Relaxed structures: Pd3Sn2S2

In Pd3Sn2S2, one S atom in 8 was replaced by N or Te. All runs used one cell of 28 atoms, in which the atoms and the lattice relaxed.

Pd3Sn2S2 (I213), relaxed in BEEF-vdW (VASP):
{"group": "I2_13", "cell": {"a": 8.369}, "sites": [["Pd", "12b", 0, 0.25, 0.2821], ["S", "8a", 0.2196, 0.2804, 0.7196], ["Sn", "8a", 0, 0.5, 0.5]]}

N substituting for S in Pd3Sn2S2 (I213), 1 in 8, relaxed in r2SCAN (our DFT code):
{"group": "R3", "cell": {"a": 11.675, "c": 13.934}, "sites": [["N", "3a", 0, 0, 0.027], ["Pd", "9b", 0.0186, 0.7843, 0.2346], ["Pd", "9b", 0.0628, 0.1628, 0.9414], ["Pd", "9b", 0.0681, 0.1807, 0.4349], ["Pd", "9b", 0.1043, 0.668, 0.4059], ["S", "3a", 0, 0, 0.536], ["S", "9b", 0.1323, 0.3466, 0.3213], ["S", "9b", 0.1449, 0.3374, 0.8292], ["Sn", "3a", 0, 0, 0.1799], ["Sn", "3a", 0, 0, 0.747], ["Sn", "9b", 0.0044, 0.4898, 0.2614], ["Sn", "9b", 0.1579, 0.8097, 0.0746]]}

N substituting for S in Pd3Sn2S2 (I213), 1 in 8, relaxed in PBEsol (our DFT code):
{"group": "R3", "cell": {"a": 11.509, "c": 13.78}, "sites": [["N", "3a", 0, 0, 0.0263], ["Pd", "9b", 0.0141, 0.779, 0.2368], ["Pd", "9b", 0.0634, 0.1631, 0.9391], ["Pd", "9b", 0.0728, 0.1787, 0.4329], ["Pd", "9b", 0.1003, 0.6668, 0.409], ["S", "3a", 0, 0, 0.5378], ["S", "9b", 0.1344, 0.3484, 0.321], ["S", "9b", 0.1398, 0.3403, 0.8281], ["Sn", "3a", 0, 0, 0.1829], ["Sn", "3a", 0, 0, 0.7482], ["Sn", "9b", 0.1648, 0.8201, 0.078], ["Sn", "9b", 0.166, 0.8319, 0.5901]]}

N substituting for S in Pd3Sn2S2 (I213), 1 in 8, relaxed in BEEF-vdW (VASP):
{"group": "R3", "cell": {"a": 11.867, "c": 14.18}, "sites": [["N", "3a", 0, 0, 0.0258], ["Pd", "9b", 0.0146, 0.7787, 0.2366], ["Pd", "9b", 0.0655, 0.1629, 0.9408], ["Pd", "9b", 0.0721, 0.1788, 0.4333], ["Pd", "9b", 0.1013, 0.6667, 0.4086], ["S", "3a", 0, 0, 0.5356], ["S", "9b", 0.1363, 0.3465, 0.322], ["S", "9b", 0.1422, 0.3378, 0.8294], ["Sn", "3a", 0, 0, 0.1793], ["Sn", "3a", 0, 0, 0.7437], ["Sn", "9b", 0.1636, 0.8169, 0.0776], ["Sn", "9b", "1/6", 0.3351, 0.5902]]}

N substituting for S in Pd3Sn2S2 (I213), 1 in 8, relaxed in HSE06 (our DFT code):
{"group": "R3", "cell": {"a": 11.654, "c": 13.859}, "sites": [["N", "3a", 0, 0, 0.0253], ["Pd", "9b", 0.0182, 0.7819, 0.2352], ["Pd", "9b", 0.0641, 0.163, 0.9406], ["Pd", "9b", 0.0683, 0.1798, 0.4342], ["Pd", "9b", 0.1047, 0.6688, 0.4074], ["S", "3a", 0, 0, 0.536], ["S", "9b", 0.133, 0.3465, 0.3219], ["S", "9b", 0.1452, 0.3379, 0.829], ["Sn", "3a", 0, 0, 0.178], ["Sn", "3a", 0, 0, 0.7471], ["Sn", "9b", 0.0038, 0.4907, 0.2614], ["Sn", "9b", 0.1595, 0.8113, 0.0749]]}

Te substituting for S in Pd3Sn2S2 (I213), 1 in 8, relaxed in r2SCAN (our DFT code):
{"group": "R3", "cell": {"a": 11.719, "c": 14.455}, "sites": [["Pd", "9b", 0.0179, 0.7811, 0.2367], ["Pd", "9b", 0.021, 0.784, 0.7367], ["Pd", "9b", 0.0709, 0.1817, 0.4265], ["Pd", "9b", 0.0823, 0.2025, 0.9225], ["S", "3a", 0, 0, 0.5254], ["S", "9b", 0.155, 0.3611, 0.3252], ["S", "9b", 0.1586, 0.3731, 0.8169], ["Sn", "3a", 0, 0, 0.2614], ["Sn", "3a", 0, 0, 0.7799], ["Sn", "9b", 0.0182, 0.4804, 0.2569], ["Sn", "9b", 0.1579, 0.817, 0.0799], ["Te", "3a", 0, 0, 0.0297]]}

Te substituting for S in Pd3Sn2S2 (I213), 1 in 8, relaxed in PBEsol (our DFT code):
{"group": "R3", "cell": {"a": 11.52, "c": 14.211}, "sites": [["Pd", "9b", 0.0143, 0.7747, 0.7382], ["Pd", "9b", 0.0172, 0.777, 0.2404], ["Pd", "9b", 0.077, 0.181, 0.4278], ["Pd", "9b", 0.0871, 0.1994, 0.9205], ["S", "3a", 0, 0, 0.5316], ["S", "9b", 0.1477, 0.361, 0.3248], ["S", "9b", 0.1589, 0.3745, 0.8154], ["Sn", "3a", 0, 0, 0.2666], ["Sn", "3a", 0, 0, 0.7647], ["Sn", "9b", 0.1671, 0.8288, 0.0835], ["Sn", "9b", 0.1674, 0.3377, 0.5831], ["Te", "3a", 0, 0, 0.0355]]}

Te substituting for S in Pd3Sn2S2 (I213), 1 in 8, relaxed in BEEF-vdW (VASP):
{"group": "R3", "cell": {"a": 11.876, "c": 14.679}, "sites": [["Pd", "9b", 0.0134, 0.7737, 0.7381], ["Pd", "9b", 0.0158, 0.776, 0.2397], ["Pd", "9b", 0.0751, 0.1797, 0.4275], ["Pd", "9b", 0.0841, 0.1953, 0.921], ["S", "3a", 0, 0, 0.5285], ["S", "9b", 0.149, 0.3571, 0.3252], ["S", "9b", 0.1582, 0.3686, 0.8172], ["Sn", "3a", 0, 0, 0.2654], ["Sn", "3a", 0, 0, 0.7637], ["Sn", "9b", 0.1628, 0.3337, 0.5842], ["Sn", "9b", 0.1652, 0.828, 0.0829], ["Te", "3a", 0, 0, 0.0349]]}

Te substituting for S in Pd3Sn2S2 (I213), 1 in 8, relaxed in HSE06 (our DFT code):
{"group": "R3", "cell": {"a": 11.635, "c": 14.476}, "sites": [["Pd", "9b", 0.0174, 0.7801, 0.737], ["Pd", "9b", 0.0182, 0.7796, 0.2371], ["Pd", "9b", 0.0719, 0.1814, 0.4261], ["Pd", "9b", 0.0827, 0.1983, 0.9225], ["S", "3a", 0, 0, 0.5253], ["S", "9b", 0.1522, 0.36, 0.3246], ["S", "9b", 0.1586, 0.3705, 0.8175], ["Sn", "3a", 0, 0, 0.2621], ["Sn", "3a", 0, 0, 0.7752], ["Sn", "9b", 0.0138, 0.4852, 0.2555], ["Sn", "9b", 0.1605, 0.8228, 0.081], ["Te", "3a", 0, 0, 0.0334]]}
